Relaxed surfaces of TiBeSi (P63/mmc)

Miller indices refer to the conventional cell with roughly a = 3.6 Å, c = 13.4 Å. A slab's termination, or an adsorbate's site, needn't be the most stable one. Unless it was free, the lattice is the bulk crystal's, which may come from another functional.

A (10-14) slab (16 Be, 16 Si and 16 Ti atoms), relaxed in RPBE:
48
Lattice="3.6997 0 0 0 18.3779 0 0 0 22.3923" pbc="T T F"
Si 0 7.426 7.245
Si 1.85 11.998 7.281
Be 1.85 3.052 7.441
Be 0 16.777 7.444
Ti 1.85 0.047 7.921
Si 0 2.007 7.872
Ti 0 4.693 7.879
Be 1.85 6.589 7.937
Ti 1.85 9.201 7.879
Ti 0 13.759 7.899
Si 1.85 15.757 7.872
Be 0 11.158 7.956
Be 0 0.616 9.637
Si 1.85 5.178 9.618
Si 0 9.795 9.661
Be 1.85 14.441 9.681
Ti 1.85 2.538 9.997
Ti 0 7.146 9.997
Ti 1.85 11.737 10.017
Ti 0 16.331 10.007
Be 1.85 9.013 10.433
Be 0 4.482 10.489
Si 0 13.624 10.456
Si 1.85 18.24 10.494
Si 0 2.875 11.898
Si 1.85 7.491 11.936
Be 1.85 16.633 11.903
Be 0 12.102 11.96
Ti 0 0.199 12.395
Ti 1.85 4.784 12.385
Ti 0 9.378 12.375
Ti 1.85 13.969 12.395
Be 0 6.674 12.711
Si 1.85 11.32 12.731
Be 1.85 2.121 12.755
Si 0 15.937 12.774
Be 1.85 9.957 14.437
Si 1.85 0.73 14.52
Ti 0 2.691 14.471
Si 0 5.358 14.521
Ti 1.85 7.356 14.494
Ti 0 11.914 14.513
Be 0 14.526 14.455
Ti 1.85 16.422 14.513
Be 1.85 4.338 14.948
Be 0 18.063 14.951
Si 0 9.117 15.111
Si 1.85 13.689 15.148

A (10-14) slab with Cl added as an adsorbate (32 Be, 1 Cl, 32 Si and 32 Ti atoms), relaxed in RPBE with the first 48 atoms held:
97
Lattice="7.3994 0 0 0 18.3779 0 0 0 22.3923" pbc="T T F"
Si 0 7.426 5.995
Si 3.7 7.426 5.995
Si 1.85 11.998 6.031
Si 5.55 11.998 6.031
Be 1.85 3.052 6.191
Be 5.55 3.052 6.191
Be 0 16.777 6.194
Be 3.7 16.777 6.194
Si 0 2.007 6.622
Si 3.7 2.007 6.622
Ti 0 4.693 6.629
Ti 3.7 4.693 6.629
Ti 1.85 9.201 6.629
Ti 5.55 9.201 6.629
Ti 0 13.759 6.649
Ti 3.7 13.759 6.649
Si 1.85 15.757 6.622
Si 5.55 15.757 6.622
Ti 1.85 0.047 6.671
Ti 5.55 0.047 6.671
Be 1.85 6.589 6.687
Be 5.55 6.589 6.687
Be 0 11.158 6.706
Be 3.7 11.158 6.706
Be 0 0.616 8.387
Be 3.7 0.616 8.387
Si 1.85 5.178 8.368
Si 5.55 5.178 8.368
Si 0 9.795 8.411
Si 3.7 9.795 8.411
Be 1.85 14.441 8.431
Be 5.55 14.441 8.431
Ti 1.85 2.538 8.747
Ti 5.55 2.538 8.747
Ti 0 7.146 8.747
Ti 3.7 7.146 8.747
Ti 1.85 11.737 8.767
Ti 5.55 11.737 8.767
Ti 0 16.331 8.757
Ti 3.7 16.331 8.757
Be 0 4.482 9.239
Be 3.7 4.482 9.239
Be 1.85 9.013 9.183
Be 5.55 9.013 9.183
Si 0 13.624 9.206
Si 3.7 13.624 9.206
Si 1.85 18.24 9.244
Si 5.55 18.24 9.244
Si 0 2.864 10.646
Si 3.7 2.881 10.642
Si 1.85 7.49 10.684
Si 5.55 7.49 10.684
Be 0 12.112 10.72
Be 3.7 12.092 10.703
Be 1.859 16.645 10.675
Be 5.54 16.645 10.675
Ti 3.7 0.221 11.1
Ti 1.848 4.785 11.133
Ti 5.552 4.785 11.133
Ti 0 9.379 11.125
Ti 3.7 9.374 11.124
Ti 1.892 13.971 11.141
Ti 5.507 13.971 11.141
Ti 0 0.143 11.224
Be 1.851 2.123 11.497
Be 5.548 2.123 11.497
Be 0 6.671 11.455
Be 3.7 6.678 11.461
Si 1.852 11.317 11.48
Si 5.547 11.317 11.48
Si 0 15.891 11.453
Si 3.7 15.96 11.56
Be 0 14.39 13.01
Si 1.903 0.748 13.238
Si 5.497 0.748 13.238
Ti 0 2.683 13.235
Ti 3.7 2.714 13.209
Ti 1.845 7.352 13.242
Ti 5.554 7.352 13.242
Be 1.853 9.949 13.181
Be 5.546 9.949 13.181
Be 3.7 14.535 13.221
Si 0 5.353 13.259
Si 3.7 5.361 13.271
Ti 0 11.882 13.272
Ti 3.7 11.919 13.259
Ti 1.738 16.416 13.291
Ti 5.661 16.416 13.291
Be 3.7 17.944 13.621
Be 1.849 4.337 13.691
Be 5.55 4.337 13.691
Si 0 9.118 13.862
Si 3.7 9.109 13.859
Si 1.833 13.682 13.886
Si 5.566 13.682 13.886
Be 0 18.355 13.888
Cl 0 16.865 15.219

A (10-14) slab with OH added as an adsorbate (32 Be, 1 H, 1 O, 32 Si and 32 Ti atoms), relaxed in RPBE with the first 48 atoms held:
98
Lattice="7.3994 0 0 0 18.3779 0 0 0 22.3923" pbc="T T F"
Si 0 7.426 5.995
Si 3.7 7.426 5.995
Si 1.85 11.998 6.031
Si 5.55 11.998 6.031
Be 1.85 3.052 6.191
Be 5.55 3.052 6.191
Be 0 16.777 6.194
Be 3.7 16.777 6.194
Si 0 2.007 6.622
Si 3.7 2.007 6.622
Ti 0 4.693 6.629
Ti 3.7 4.693 6.629
Ti 1.85 9.201 6.629
Ti 5.55 9.201 6.629
Ti 0 13.759 6.649
Ti 3.7 13.759 6.649
Si 1.85 15.757 6.622
Si 5.55 15.757 6.622
Ti 1.85 0.047 6.671
Ti 5.55 0.047 6.671
Be 1.85 6.589 6.687
Be 5.55 6.589 6.687
Be 0 11.158 6.706
Be 3.7 11.158 6.706
Be 0 0.616 8.387
Be 3.7 0.616 8.387
Si 1.85 5.178 8.368
Si 5.55 5.178 8.368
Si 0 9.795 8.411
Si 3.7 9.795 8.411
Be 1.85 14.441 8.431
Be 5.55 14.441 8.431
Ti 1.85 2.538 8.747
Ti 5.55 2.538 8.747
Ti 0 7.146 8.747
Ti 3.7 7.146 8.747
Ti 1.85 11.737 8.767
Ti 5.55 11.737 8.767
Ti 0 16.331 8.757
Ti 3.7 16.331 8.757
Be 0 4.482 9.239
Be 3.7 4.482 9.239
Be 1.85 9.013 9.183
Be 5.55 9.013 9.183
Si 0 13.624 9.206
Si 3.7 13.624 9.206
Si 1.85 18.24 9.244
Si 5.55 18.24 9.244
Si 0 2.862 10.649
Si 3.7 2.881 10.642
Si 1.849 7.489 10.684
Si 5.55 7.489 10.684
Be 0 12.118 10.729
Be 3.7 12.091 10.703
Be 1.865 16.637 10.663
Be 5.534 16.637 10.663
Ti 3.7 0.227 11.088
Ti 1.849 4.782 11.136
Ti 5.55 4.782 11.136
Ti 0 9.378 11.127
Ti 3.7 9.372 11.128
Ti 1.91 13.969 11.148
Ti 5.49 13.969 11.148
Ti 0 0.132 11.22
Si 0 15.866 11.403
Be 1.851 2.117 11.5
Be 5.549 2.116 11.499
Be 0 6.667 11.454
Be 3.7 6.676 11.461
Si 1.854 11.315 11.483
Si 5.545 11.315 11.483
Si 3.7 15.977 11.587
Be 0 14.356 12.958
Si 1.912 0.727 13.231
Si 5.488 0.727 13.231
Ti 0 2.666 13.245
Ti 3.7 2.711 13.208
Ti 1.844 7.349 13.242
Ti 5.555 7.349 13.242
Be 1.854 9.949 13.186
Be 5.545 9.949 13.186
Si 0 5.347 13.259
Si 3.7 5.357 13.271
Ti 0 11.87 13.274
Ti 3.7 11.929 13.261
Be 3.7 14.557 13.258
Ti 1.658 16.397 13.281
Ti 5.741 16.397 13.282
Be 3.7 17.846 13.553
Be 1.849 4.331 13.693
Be 5.55 4.331 13.693
Si 0 9.116 13.864
Si 3.7 9.108 13.861
Si 1.82 13.704 13.907
Si 5.579 13.703 13.907
Be 0 18.339 13.927
O 0 16.937 14.682
H 0.001 16.718 15.624

A (10-14) slab (32 Be, 32 Si and 32 Ti atoms), relaxed in RPBE with the first 48 atoms held:
96
Lattice="7.3994 0 0 0 18.3779 0 0 0 22.3923" pbc="T T F"
Si 0 7.426 5.995
Si 3.7 7.426 5.995
Si 1.85 11.998 6.031
Si 5.55 11.998 6.031
Be 1.85 3.052 6.191
Be 5.55 3.052 6.191
Be 0 16.777 6.194
Be 3.7 16.777 6.194
Si 0 2.007 6.622
Si 3.7 2.007 6.622
Ti 0 4.693 6.629
Ti 3.7 4.693 6.629
Ti 1.85 9.201 6.629
Ti 5.55 9.201 6.629
Ti 0 13.759 6.649
Ti 3.7 13.759 6.649
Si 1.85 15.757 6.622
Si 5.55 15.757 6.622
Ti 1.85 0.047 6.671
Ti 5.55 0.047 6.671
Be 1.85 6.589 6.687
Be 5.55 6.589 6.687
Be 0 11.158 6.706
Be 3.7 11.158 6.706
Be 0 0.616 8.387
Be 3.7 0.616 8.387
Si 1.85 5.178 8.368
Si 5.55 5.178 8.368
Si 0 9.795 8.411
Si 3.7 9.795 8.411
Be 1.85 14.441 8.431
Be 5.55 14.441 8.431
Ti 1.85 2.538 8.747
Ti 5.55 2.538 8.747
Ti 0 7.146 8.747
Ti 3.7 7.146 8.747
Ti 1.85 11.737 8.767
Ti 5.55 11.737 8.767
Ti 0 16.331 8.757
Ti 3.7 16.331 8.757
Be 0 4.482 9.239
Be 3.7 4.482 9.239
Be 1.85 9.013 9.183
Be 5.55 9.013 9.183
Si 0 13.624 9.206
Si 3.7 13.624 9.206
Si 1.85 18.24 9.244
Si 5.55 18.24 9.244
Si 0 2.869 10.644
Si 3.7 2.871 10.647
Si 1.85 7.488 10.683
Si 5.55 7.488 10.683
Be 0 12.101 10.71
Be 3.7 12.101 10.711
Be 1.849 16.63 10.65
Be 5.551 16.63 10.651
Ti 0 0.193 11.145
Ti 3.7 0.193 11.146
Ti 1.85 4.781 11.135
Ti 5.55 4.781 11.135
Ti 0 9.374 11.127
Ti 3.7 9.374 11.125
Ti 1.85 13.967 11.146
Ti 5.55 13.967 11.146
Be 1.849 2.118 11.505
Be 5.55 2.118 11.504
Be 0 6.67 11.457
Be 3.7 6.671 11.459
Si 1.85 11.317 11.482
Si 5.55 11.317 11.483
Si 0 15.934 11.521
Si 3.7 15.929 11.512
Ti 0 2.689 13.217
Ti 3.7 2.684 13.219
Ti 1.849 7.35 13.243
Ti 5.55 7.35 13.243
Be 1.85 9.951 13.187
Be 5.549 9.951 13.187
Be 0 14.527 13.208
Be 3.7 14.515 13.19
Si 1.845 0.723 13.27
Si 5.555 0.723 13.27
Si 0 5.353 13.267
Si 3.7 5.351 13.268
Ti 0 11.908 13.264
Ti 3.7 11.903 13.265
Ti 1.86 16.413 13.257
Ti 5.54 16.413 13.257
Be 1.85 4.332 13.692
Be 5.55 4.332 13.692
Be 0 18.034 13.694
Be 3.7 18.072 13.7
Si 0 9.112 13.862
Si 3.7 9.108 13.861
Si 1.852 13.684 13.895
Si 5.547 13.684 13.894
